Relaxed surfaces of Al2TeSe (P21/m)

Miller indices refer to the conventional cell with roughly a = 6.8 Å, b = 3.9 Å, c = 8.7 Å, beta = 92.6°. A slab's termination, or an adsorbate's site, needn't be the most stable one. Unless it was free, the lattice is the bulk crystal's, which may come from another functional.

A (001) slab (8 Al, 4 Se and 4 Te atoms), relaxed in r2SCAN+rVV10:
16
Lattice="3.9384 0 0 0 6.8018 0 0 0 27.8117" pbc="T T F"
Te 2.954 2.854 7.136
Se 0.985 6.264 7.245
Al 0.985 1.622 8.415
Al 2.954 5.229 8.354
Al 2.954 5.255 10.909
Al 0.985 1.642 10.974
Se 2.954 0.608 12.088
Te 0.985 4.022 12.183
Te 2.954 2.78 15.629
Se 0.985 6.194 15.724
Al 2.954 5.16 16.838
Al 0.985 1.547 16.903
Al 2.954 5.18 19.397
Al 0.985 1.573 19.458
Se 2.954 0.538 20.567
Te 0.985 3.948 20.676

A (001) slab (12 Al, 6 Se and 6 Te atoms), relaxed in r2SCAN+rVV10 with the first 8 atoms held:
24
Lattice="3.9384 0 0 0 6.8018 0 0 0 36.3484" pbc="T T F"
Te 2.954 2.78 15.667
Se 0.985 6.196 15.749
Al 0.985 1.544 16.934
Al 2.954 5.165 16.861
Al 2.954 5.186 19.414
Al 0.985 1.565 19.488
Se 2.954 0.534 20.599
Te 0.985 3.95 20.682
Te 2.954 2.854 7.136
Se 0.985 6.264 7.245
Al 0.985 1.622 8.415
Al 2.954 5.229 8.354
Al 2.954 5.255 10.909
Al 0.985 1.642 10.974
Se 2.954 0.608 12.088
Te 0.985 4.022 12.183
Te 2.954 2.708 24.166
Se 0.985 6.122 24.261
Al 0.985 1.475 25.44
Al 2.954 5.088 25.375
Al 2.954 5.108 27.934
Al 0.985 1.501 27.995
Se 2.954 0.466 29.103
Te 0.985 3.876 29.213
